Relaxed structures: Na4LiI5

Films of Na4LiI5 were cut with (001), (010) or (100) faces. Each has the bulk's composition, and bare surfaces. Indices refer to the conventional cell of the ordered crystal (Immm). On the cubic axes of the simpler crystal in which Li and Na aren't told apart, (001) is of the type {110}, (010) is of the type {100} and (100) is of the type {110}. The in-plane lattice was held at the bulk's, and all atoms relaxed.

Na4LiI5 (Immm), relaxed in PBEsol:
{"group": "Immm", "cell": {"a": 4.436, "b": 6.332, "c": 22.37}, "sites": [["I", "2d", 0, 0.5, 0], ["I", "4j", 0, 0.5, 0.2012], ["I", "4j", 0, 0.5, 0.4082], ["Li", "2a", 0, 0, 0], ["Na", "4i", 0, 0, 0.1959], ["Na", "4i", 0, 0, 0.4007]]}

The (001) surface of Na4LiI5 (Immm), 11.2 Å film, relaxed in HSE06:
10
Lattice="6.423 0 0 0 4.4979 0 0 0 21.9999" pbc="T T F"
I 0 2.249 6.418
Na 3.211 2.249 6.795
Na 0 0 8.652
I 3.211 0 8.935
I 0 2.249 11
Li 3.211 2.249 11
I 3.211 0 13.064
Na 0 0 13.348
Na 3.211 2.249 15.205
I 0 2.249 15.582

The (001) surface of Na4LiI5 (Immm), 11.2 Å film, relaxed in PBEsol:
10
Lattice="6.3321 0 0 0 4.4358 0 0 0 21.9999" pbc="T T F"
I 0 2.218 6.459
Na 3.166 2.218 6.827
Na 0 0 8.684
I 3.166 0 8.976
I 0 2.218 11
Li 3.166 2.218 11
I 3.166 0 13.024
Na 0 0 13.316
Na 3.166 2.218 15.173
I 0 2.218 15.541

The (001) surface of Na4LiI5 (Immm), 11.2 Å film, relaxed in r2SCAN:
10
Lattice="6.4026 0 0 0 4.492 0 0 0 21.9999" pbc="T T F"
I 0 2.246 6.427
Na 3.201 2.246 6.781
Na 0 0 8.661
I 3.201 0 8.921
I 0 2.246 11
Li 3.201 2.246 11
I 3.201 0 13.079
Na 0 0 13.339
Na 3.201 2.246 15.219
I 0 2.246 15.573

The (010) surface of Na4LiI5 (Immm), 12.7 Å film, relaxed in HSE06:
40
Lattice="22.6476 0 0 0 4.4979 0 0 0 22.4986" pbc="T T F"
I 4.591 0 6.304
I 18.056 0 6.304
I 0 0 6.393
I 9.24 0 6.395
I 13.408 0 6.395
Na 2.321 2.249 6.506
Na 6.938 2.249 6.541
Na 15.71 2.249 6.541
Na 20.327 2.249 6.506
Li 11.324 2.249 6.856
Li 0 0 9.294
Na 4.466 0 9.544
Na 18.181 0 9.544
Na 9.076 0 9.592
Na 13.571 0 9.592
I 2.093 2.249 9.627
I 20.555 2.249 9.627
I 6.776 2.249 9.691
I 11.324 2.249 9.662
I 15.872 2.249 9.691
I 0 0 12.837
I 4.548 0 12.808
I 18.099 0 12.808
I 9.231 0 12.872
I 13.416 0 12.872
Na 2.247 2.249 12.906
Na 20.4 2.249 12.906
Na 6.857 2.249 12.955
Na 15.79 2.249 12.955
Li 11.324 2.249 13.205
Li 0 0 15.643
Na 4.386 0 15.958
Na 9.003 0 15.993
Na 13.645 0 15.993
Na 18.261 0 15.958
I 2.084 2.249 16.104
I 11.324 2.249 16.106
I 20.564 2.249 16.104
I 6.732 2.249 16.195
I 15.915 2.249 16.195

The (010) surface of Na4LiI5 (Immm), 12.7 Å film, relaxed in PBEsol:
40
Lattice="22.3702 0 0 0 4.4358 0 0 0 22.4986" pbc="T T F"
I 4.544 0 6.361
I 17.826 0 6.361
I 0 0 6.506
I 9.152 0 6.488
I 13.218 0 6.488
Na 2.282 2.218 6.558
Na 6.855 2.218 6.603
Na 15.516 2.218 6.603
Na 20.088 2.218 6.558
Li 11.185 2.218 6.948
Li 0 0 9.446
Na 4.399 0 9.559
Na 8.948 0 9.641
Na 13.422 0 9.641
Na 17.971 0 9.559
I 2.067 2.218 9.657
I 6.683 2.218 9.72
I 15.687 2.218 9.72
I 20.303 2.218 9.657
I 11.185 2.218 9.772
I 0 0 12.727
I 4.502 0 12.778
I 9.118 0 12.841
I 13.252 0 12.841
I 17.868 0 12.778
Na 2.237 2.218 12.858
Na 6.786 2.218 12.939
Na 15.584 2.218 12.939
Na 20.133 2.218 12.858
Li 11.185 2.218 13.052
Li 0 0 15.551
Na 4.33 0 15.896
Na 8.903 0 15.941
Na 13.467 0 15.941
Na 18.04 0 15.896
I 2.033 2.218 16.011
I 11.185 2.218 15.993
I 20.338 2.218 16.011
I 6.641 2.218 16.137
I 15.729 2.218 16.137

The (010) surface of Na4LiI5 (Immm), 12.7 Å film, relaxed in r2SCAN:
40
Lattice="22.582 0 0 0 4.492 0 0 0 22.4986" pbc="T T F"
I 4.575 0 6.323
I 18.007 0 6.323
I 0 0 6.41
I 9.199 0 6.422
I 13.383 0 6.422
Na 2.304 2.246 6.514
Na 20.278 2.246 6.514
Na 6.901 2.246 6.553
Na 15.681 2.246 6.553
Li 11.291 2.246 6.866
Li 0 0 9.365
Na 4.461 0 9.554
Na 9.043 0 9.612
Na 13.539 0 9.612
Na 18.121 0 9.554
I 2.113 2.246 9.635
I 20.469 2.246 9.635
I 6.758 2.246 9.695
I 11.291 2.246 9.706
I 15.824 2.246 9.695
I 0 0 12.792
I 4.533 0 12.803
I 18.049 0 12.803
I 9.178 0 12.864
I 13.404 0 12.864
Na 2.248 2.246 12.887
Na 6.83 2.246 12.944
Na 15.752 2.246 12.944
Na 20.334 2.246 12.887
Li 11.291 2.246 13.134
Li 0 0 15.632
Na 4.39 0 15.946
Na 18.192 0 15.946
Na 8.987 0 15.985
Na 13.595 0 15.985
I 2.092 2.246 16.077
I 11.291 2.246 16.089
I 20.49 2.246 16.077
I 6.716 2.246 16.175
I 15.866 2.246 16.175

The (100) surface of Na4LiI5 (Immm), 8.9 Å film, relaxed in HSE06:
40
Lattice="22.6476 0 0 0 6.423 0 0 0 19.6534" pbc="T T F"
I 2.173 0 6.332
I 6.792 0 6.292
I 15.856 0 6.292
I 20.474 0 6.332
I 11.324 0 6.45
Na 2.287 3.211 6.672
Na 6.918 3.211 6.668
Na 15.73 3.211 6.668
Na 20.36 3.211 6.672
Li 11.324 3.211 7.224
Li 0 0 8.054
Na 4.533 0 8.429
Na 18.115 0 8.429
Na 9.053 0 8.501
Na 13.595 0 8.501
I 0 3.211 8.656
I 4.575 3.211 8.714
I 18.072 3.211 8.714
I 9.131 3.211 8.814
I 13.516 3.211 8.814
I 2.192 0 10.839
I 20.455 0 10.839
I 6.748 0 10.94
I 15.899 0 10.94
I 11.324 0 10.997
Na 2.271 3.211 11.153
Na 6.791 3.211 11.225
Na 15.857 3.211 11.225
Na 20.376 3.211 11.153
Li 11.324 3.211 11.599
Li 0 0 12.429
Na 4.406 0 12.986
Na 9.037 0 12.981
Na 13.611 0 12.981
Na 18.242 0 12.986
I 0 3.211 13.203
I 9.15 3.211 13.322
I 13.497 3.211 13.322
I 4.532 3.211 13.362
I 18.116 3.211 13.362

The (100) surface of Na4LiI5 (Immm), 8.9 Å film, relaxed in PBEsol:
40
Lattice="22.3702 0 0 0 6.3321 0 0 0 19.6534" pbc="T T F"
I 6.737 0 6.339
I 15.634 0 6.339
I 2.123 0 6.405
I 20.247 0 6.405
I 11.185 0 6.492
Na 2.256 3.166 6.691
Na 6.864 3.166 6.717
Na 15.506 3.166 6.717
Na 20.114 3.166 6.691
Li 11.185 3.166 7.212
Li 0 0 8.253
Na 4.479 0 8.446
Na 17.891 0 8.446
Na 8.944 0 8.56
Na 13.427 0 8.56
I 0 3.166 8.702
I 4.531 3.166 8.743
I 17.839 3.166 8.743
I 9.053 3.166 8.889
I 13.317 3.166 8.889
I 2.132 0 10.764
I 20.238 0 10.764
I 6.654 0 10.911
I 15.716 0 10.911
I 11.185 0 10.951
Na 2.242 3.166 11.094
Na 20.129 3.166 11.094
Na 6.706 3.166 11.207
Na 15.664 3.166 11.207
Li 11.185 3.166 11.401
Li 0 0 12.441
Na 4.321 0 12.936
Na 18.049 0 12.936
Na 8.929 0 12.962
Na 13.441 0 12.962
I 0 3.166 13.162
I 9.062 3.166 13.248
I 13.308 3.166 13.248
I 4.448 3.166 13.314
I 17.922 3.166 13.314

The (100) surface of Na4LiI5 (Immm), 8.9 Å film, relaxed in r2SCAN:
40
Lattice="22.582 0 0 0 6.4026 0 0 0 19.6534" pbc="T T F"
I 2.176 0 6.347
I 6.78 0 6.315
I 15.802 0 6.315
I 20.406 0 6.347
I 11.291 0 6.457
Na 2.282 3.201 6.663
Na 6.896 3.201 6.672
Na 15.686 3.201 6.672
Na 20.3 3.201 6.663
Li 11.291 3.201 7.192
Li 0 0 8.126
Na 4.52 0 8.457
Na 9.028 0 8.534
Na 13.554 0 8.534
Na 18.062 0 8.457
I 0 3.201 8.67
I 4.559 3.201 8.724
I 18.023 3.201 8.724
I 9.104 3.201 8.833
I 13.478 3.201 8.833
I 2.187 0 10.821
I 20.395 0 10.821
I 6.732 0 10.93
I 15.85 0 10.93
I 11.291 0 10.983
Na 2.263 3.201 11.119
Na 20.319 3.201 11.119
Na 6.771 3.201 11.197
Na 15.811 3.201 11.197
Li 11.291 3.201 11.528
Li 0 0 12.462
Na 4.395 0 12.981
Na 9.009 0 12.99
Na 13.573 0 12.99
Na 18.187 0 12.981
I 0 3.201 13.196
I 4.511 3.201 13.338
I 9.115 3.201 13.306
I 13.467 3.201 13.306
I 18.071 3.201 13.338
